Relaxed surfaces of SnCa4Se4S (C2/m)

Miller indices refer to the conventional cell with roughly a = 13.9 Å, b = 4.2 Å, c = 10.3 Å, beta = 119.6°. A slab's termination, or an adsorbate's site, needn't be the most stable one. Unless it was free, the lattice is the bulk crystal's, which may come from another functional.

A (101) slab (16 Ca, 4 S, 16 Se and 4 Sn atoms), relaxed in r2SCAN:
40
Lattice="4.1748 0 0 0 20.9819 0 0 0 24.0009" pbc="T T F"
Se 2.087 2.013 7.44
Se 2.087 14.749 7.54
Se 2.087 6.219 7.579
Sn 0 8.425 7.608
Se 2.087 10.631 7.625
Ca 0 16.859 7.647
S 2.087 18.868 7.602
Ca 0 4.157 7.654
Ca 0 20.841 7.653
Ca 0 12.684 7.764
Sn 2.087 2.069 10.393
Se 0 8.468 10.444
Se 0 4.254 10.532
Ca 2.087 6.324 10.498
Ca 2.087 10.629 10.499
Ca 2.087 14.657 10.525
Se 0 16.752 10.51
Ca 2.087 18.814 10.477
Se 0 20.908 10.525
S 0 12.615 10.601
S 2.087 6.296 13.4
Ca 0 0.098 13.524
Se 2.087 2.16 13.491
Ca 0 4.254 13.476
Ca 0 8.282 13.502
Ca 0 12.587 13.503
Se 2.087 14.657 13.469
Se 2.087 18.985 13.476
Se 2.087 10.443 13.557
Sn 0 16.842 13.608
Ca 2.087 6.228 16.237
Ca 2.087 14.755 16.347
Ca 2.087 19.052 16.348
S 0 0.044 16.399
Ca 2.087 2.052 16.354
Se 0 8.281 16.376
Sn 2.087 10.487 16.393
Se 0 12.692 16.422
Se 0 4.163 16.461
Se 0 16.899 16.561

A (31-2) slab (16 Ca, 4 S, 16 Se and 4 Sn atoms), relaxed in r2SCAN:
40
Lattice="9.3578 0 0 0.0003 9.3721 0 0 0 24.0162" pbc="T T F"
Se 0.071 0.042 7.543
Se 3.647 7.495 7.488
Se 5.647 1.942 7.585
S 1.881 3.751 7.649
Se 7.484 5.558 7.553
Ca 0.903 6.48 7.613
Sn 6.662 8.502 7.608
Ca 2.849 1.045 7.682
Ca 4.622 4.696 7.689
Ca 8.501 2.829 7.769
Sn 3.659 7.493 10.342
Se 6.648 8.455 10.424
Ca 0.063 0.065 10.499
Ca 5.701 1.891 10.547
Ca 1.832 3.783 10.493
Ca 7.498 5.579 10.489
Se 0.904 6.575 10.467
Se 2.85 1.002 10.554
S 8.444 2.834 10.58
Se 4.695 4.667 10.568
Se 0.052 0.056 13.449
S 5.661 1.89 13.437
Ca 2.915 0.941 13.523
Ca 8.404 2.832 13.469
Se 1.897 3.721 13.462
Ca 4.684 4.659 13.518
Se 3.843 7.52 13.549
Ca 6.607 8.516 13.527
Se 7.457 5.64 13.592
Sn 1.088 6.603 13.674
Ca 5.603 1.894 16.247
Ca 0.125 0.027 16.327
Ca 1.898 3.678 16.334
S 2.866 0.972 16.367
Se 8.458 2.781 16.431
Sn 7.443 5.593 16.408
Ca 3.844 7.615 16.404
Se 4.676 4.682 16.474
Se 1.1 6.6 16.528
Se 6.621 8.538 16.463

A (001) slab (16 Ca, 4 S, 16 Se and 4 Sn atoms), relaxed in r2SCAN:
40
Lattice="7.2602 0 0 2.4006 7.9971 0 0 0 32.9026" pbc="T T F"
Sn 2.832 7.911 7.725
Se 2.561 1.322 8.485
Se 3.731 5.509 8.456
Ca 4.778 2.984 9.463
Ca 6.01 6.863 9.535
Se 6.134 0.367 10.098
Se 7.223 4.34 10.24
Ca 1.28 1.835 11.062
Ca 2.436 5.764 11.055
S 3.62 3.261 11.991
S 4.821 7.284 12.036
Ca 4.769 0.746 12.873
Ca 5.978 4.745 12.853
Se 7.232 2.176 13.715
Se 8.446 6.194 13.699
Ca 2.383 3.646 14.602
Ca 3.594 7.637 14.601
Se 3.579 1.114 15.527
Se 4.774 5.097 15.539
Sn 6.055 2.542 16.445
Sn 7.266 6.536 16.457
Se 1.286 3.981 17.364
Se 2.482 7.964 17.375
Ca 2.467 1.441 18.301
Ca 3.677 5.432 18.301
Se 4.874 2.884 19.204
Se 6.089 6.902 19.188
Ca 6.151 0.335 20.029
Ca 7.343 4.332 20.049
S 1.239 1.794 20.867
S 2.441 5.816 20.912
Ca 3.625 3.313 21.848
Ca 4.78 7.243 21.84
Se 6.098 4.738 22.663
Se 4.786 0.714 22.805
Ca 7.311 2.214 23.367
Ca 8.542 6.093 23.44
Se 2.33 3.569 24.446
Se 3.499 7.755 24.417
Sn 3.228 1.166 25.177

A (201) slab (24 Ca, 6 S, 24 Se and 6 Sn atoms), relaxed in r2SCAN:
60
Lattice="8.3496 0 0 2.0874 14.9872 0 0 0 27.4655" pbc="T T F"
Sn 2.087 14.428 7.548
Se 4.092 12.733 7.945
Se 8.433 12.732 7.945
Ca 2.088 10.748 8.514
Ca 6.262 10.816 8.451
Se 4.197 8.67 8.694
Se 8.328 8.672 8.69
Ca 2.08 6.639 9.309
Ca 6.269 6.635 9.316
S 4.173 4.705 9.633
S 8.352 4.678 9.633
Ca 2.13 2.768 10.042
Ca 6.219 2.768 10.041
Se 8.35 0.624 10.194
Se 4.175 0.692 10.389
Ca 4.217 13.605 10.781
Ca 8.308 13.605 10.781
Se 6.263 11.527 11.236
Se 2.087 11.548 11.289
Sn 4.17 9.367 11.578
Sn 8.356 9.374 11.582
Se 2.088 7.269 12.106
Se 6.261 7.27 12.113
Ca 4.175 5.196 12.474
Ca 8.349 5.196 12.464
Se 2.071 3.156 12.873
Se 6.279 3.156 12.871
Ca 4.175 1.087 13.308
Ca 8.349 1.072 13.335
S 4.164 14.11 13.732
S 8.36 14.11 13.733
Ca 2.088 12.161 14.131
Ca 6.262 12.146 14.157
Se 4.158 10.076 14.595
Se 8.366 10.076 14.592
Ca 2.088 8.037 15.002
Ca 6.262 8.037 14.991
Se 4.176 5.963 15.353
Se 8.349 5.964 15.36
Sn 2.081 3.858 15.884
Sn 6.267 3.865 15.888
Se 4.174 1.706 16.23
Se 8.35 1.684 16.176
Ca 4.217 14.615 16.685
Ca 8.307 14.615 16.684
Se 6.262 12.541 17.077
Se 2.087 12.609 17.272
Ca 4.218 10.464 17.425
Ca 8.307 10.464 17.424
S 6.264 8.527 17.833
S 2.085 8.555 17.833
Ca 4.168 6.598 18.149
Ca 8.357 6.593 18.157
Se 2.109 4.561 18.775
Se 6.24 4.563 18.772
Ca 4.175 2.416 19.014
Ca 8.349 2.485 18.951
Se 2.004 0.5 19.521
Se 6.345 0.499 19.52
Sn 2.087 13.792 19.917
